Relaxed crystal structures

Cu2CdTiSe4 (Pmn21), relaxed in HSEsol:
{"group": "Pmn2_1", "cell": {"a": 8.006, "b": 6.881, "c": 6.624}, "sites": [["Cd", "2a", 0, 0.1549, 0], ["Ti", "2a", 0, 0.8252, 0.5014], ["Cu", "4b", 0.2527, 0.6684, -0.0035], ["Se", "2a", 0, 0.1585, 0.6024], ["Se", "4b", 0.2641, 0.3432, 0.1346], ["Se", "2a", 0, 0.799, 0.1429]]}

Cu2B2Se3S (Pmn21), relaxed in HSEsol:
{"group": "Pmn2_1", "cell": {"a": 6.77, "b": 6.437, "c": 5.829}, "sites": [["B", "2a", 0, 0.1355, 0.003], ["B", "2a", 0, 0.8604, 0.4819], ["Cu", "4b", 0.2301, 0.6685, -0.0099], ["Se", "2a", 0, 0.1386, 0.644], ["Se", "4b", 0.2507, 0.3091, 0.0904], ["S", "2a", 0, 0.8738, 0.1507]]}

AlAs (P63mc), relaxed in HSEsol:
{"group": "P6_3mc", "cell": {"a": 3.99, "c": 6.542}, "sites": [["Al", "2b", "1/3", "2/3", 0], ["As", "2b", "1/3", "2/3", 0.3749]]}

BeAl3As3Se (Pmn21), relaxed in HSEsol:
{"group": "Pmn2_1", "cell": {"a": 7.79, "b": 6.745, "c": 6.407}, "sites": [["Al", "2a", 0, 0.1726, 0], ["Be", "2a", 0, 0.8303, 0.507], ["Al", "4b", 0.258, 0.6629, 0.0009], ["As", "2a", 0, 0.1425, 0.6219], ["As", "4b", 0.2637, 0.3229, 0.1227], ["Se", "2a", 0, 0.8301, 0.1456]]}

BeAl3As3Te (Pmn21), relaxed in HSEsol:
{"group": "Pmn2_1", "cell": {"a": 7.942, "b": 6.877, "c": 6.548}, "sites": [["Al", "2a", 0, 0.1921, 0], ["Be", "2a", 0, 0.8356, 0.5363], ["Al", "4b", 0.2694, 0.6556, 0.0013], ["As", "2a", 0, 0.1489, 0.6302], ["As", "4b", 0.2642, 0.3245, 0.131], ["Te", "2a", 0, 0.8323, 0.1553]]}

ZnAl3As3Se (Pmn21), relaxed in HSEsol:
{"group": "Pmn2_1", "cell": {"a": 7.982, "b": 6.883, "c": 6.553}, "sites": [["Al", "2a", 0, 0.1764, 0], ["Zn", "2a", 0, 0.8312, 0.5147], ["Al", "4b", 0.2566, 0.6604, 0.0015], ["As", "2a", 0, 0.166, 0.6295], ["As", "4b", 0.2485, 0.3314, 0.1308], ["Se", "2a", 0, 0.8344, 0.1233]]}

ZnAl3As3S (Pmn21), relaxed in HSEsol:
{"group": "Pmn2_1", "cell": {"a": 7.886, "b": 6.786, "c": 6.474}, "sites": [["Al", "2a", 0, 0.1631, 0], ["Zn", "2a", 0, 0.8277, 0.4958], ["Al", "4b", 0.2493, 0.6647, 0.0016], ["As", "2a", 0, 0.1624, 0.6253], ["As", "4b", 0.2479, 0.3296, 0.1269], ["S", "2a", 0, 0.8322, 0.1159]]}

MgAl3As3Te (Pmn21), relaxed in r2SCAN:
{"group": "Pmn2_1", "cell": {"a": 8.327, "b": 7.218, "c": 6.755}, "sites": [["Al", "2a", 0, 0.2057, 0], ["Mg", "2a", 0, 0.84, 0.5393], ["Al", "4b", 0.2683, 0.6492, 0.0015], ["As", "2a", 0, 0.1876, 0.6382], ["As", "4b", 0.2422, 0.3392, 0.1393], ["Te", "2a", 0, 0.8425, 0.1172]]}

Be3AlAsTe3 (Pmn21), relaxed in HSEsol:
{"group": "Pmn2_1", "cell": {"a": 7.907, "b": 6.838, "c": 6.541}, "sites": [["Be", "2a", 0, 0.1455, 0], ["Al", "2a", 0, 0.8328, 0.4586], ["Be", "4b", 0.2327, 0.6765, -0.0004], ["Te", "2a", 0, 0.1815, 0.6256], ["Te", "4b", 0.2379, 0.339, 0.1253], ["As", "2a", 0, 0.8347, 0.0924]]}

BeAl3As3S (Pmn21), relaxed in HSEsol:
{"group": "Pmn2_1", "cell": {"a": 7.7, "b": 6.662, "c": 6.311}, "sites": [["Al", "2a", 0, 0.16, 0], ["Be", "2a", 0, 0.8274, 0.4855], ["Al", "4b", 0.2508, 0.667, 0.0009], ["As", "2a", 0, 0.1384, 0.616], ["As", "4b", 0.2637, 0.3213, 0.117], ["S", "2a", 0, 0.8283, 0.1386]]}
